Relaxed surfaces of AlZn (R-3m)

Miller indices refer to the conventional cell with roughly a = 2.8 Å, c = 27.2 Å. A slab's termination, or an adsorbate's site, needn't be the most stable one. Unless it was free, the lattice is the bulk crystal's, which may come from another functional.

A (0001) slab (4 Al and 4 Zn atoms), relaxed in r2SCAN:
8
Lattice="2.806 0 0 -1.403 2.4301 0 0 0 29.6518" pbc="T T F"
Zn 0 0 6.999
Al 0 1.62 9.243
Al 1.403 0.81 11.549
Zn 0 0 13.758
Zn 0 1.62 15.894
Al 1.403 0.81 18.103
Al 0 0 20.408
Zn 0 1.62 22.652

A (10-14) slab (14 Al and 14 Zn atoms), relaxed in r2SCAN:
28
Lattice="2.806 0 0 0 9.5083 0 0 0 27.6709" pbc="T T F"
Al 1.403 0.652 6.936
Al 0 3.141 6.914
Zn 1.403 5.561 6.962
Zn 0 7.827 6.953
Al 0 1.509 9.227
Al 1.403 3.98 9.235
Zn 0 6.348 9.301
Zn 1.403 8.632 9.301
Al 1.403 2.326 11.521
Al 0 4.766 11.544
Zn 0 9.449 11.549
Zn 1.403 7.133 11.594
Zn 1.403 0.744 13.807
Al 0 3.116 13.82
Al 1.403 5.564 13.851
Zn 0 7.937 13.864
Zn 0 1.547 16.077
Al 1.403 3.914 16.127
Al 0 6.355 16.15
Zn 1.403 8.739 16.122
Zn 0 0.049 18.37
Zn 1.403 2.333 18.37
Al 0 4.701 18.436
Al 1.403 7.171 18.444
Zn 1.403 0.853 20.718
Zn 0 3.119 20.709
Al 0 8.028 20.735
Al 1.403 5.539 20.757

A (10-11) slab (12 Al and 12 Zn atoms), relaxed in r2SCAN:
24
Lattice="2.806 0 0 -1.403 8.9758 0 0 0 27.8615" pbc="T T F"
Al 0.004 5.674 6.96
Zn 1.403 7.905 7.657
Zn 1.402 1.094 8.215
Al -0.004 3.395 8.557
Al 1.404 5.768 9.41
Zn 0.001 8.036 10.116
Zn -0.002 1.27 10.652
Al 1.4 3.554 11.075
Al 0.001 5.915 11.823
Zn 1.404 8.187 12.501
Zn 1.402 1.474 13.002
Al -0.002 3.76 13.572
Al 1.405 6.093 14.289
Zn 0.001 8.379 14.86
Zn -0.001 1.666 15.361
Al 1.402 3.938 16.038
Al 0.003 6.299 16.787
Zn 1.405 8.583 17.21
Zn 1.402 1.817 17.745
Al -0.001 4.085 18.452
Al 1.407 6.458 19.305
Zn 0.001 8.759 19.647
Zn 0 1.948 20.204
Al 1.399 4.179 20.902

A (10-17) slab (14 Al and 14 Zn atoms), relaxed in r2SCAN:
28
Lattice="2.806 0 0 -1.403 10.5858 0 0 0 27.8279" pbc="T T F"
Zn 1.403 3.38 6.982
Al 0 1.154 7.485
Al 0 9.412 8.05
Zn 1.403 7.192 8.539
Zn 0 4.958 8.694
Al 1.403 2.608 9.533
Al 0 0.187 10.102
Zn 0 8.466 10.665
Zn 1.403 6.23 11.059
Al 0 3.957 11.515
Al 1.403 1.548 12.104
Zn 1.403 9.794 12.645
Zn 0 7.513 13.185
Al 1.403 5.181 13.665
Al 0 2.801 14.163
Zn 1.403 0.47 14.643
Zn 1.403 8.775 15.183
Al 0 6.434 15.724
Al 1.403 4.025 16.313
Zn 0 1.753 16.769
Zn 0 10.102 17.163
Al 1.403 7.796 17.726
Al 0 5.375 18.295
Zn 1.403 3.024 19.134
Zn 0 0.79 19.288
Al 0 9.156 19.778
Al 1.403 6.828 20.343
Zn 0 4.602 20.846
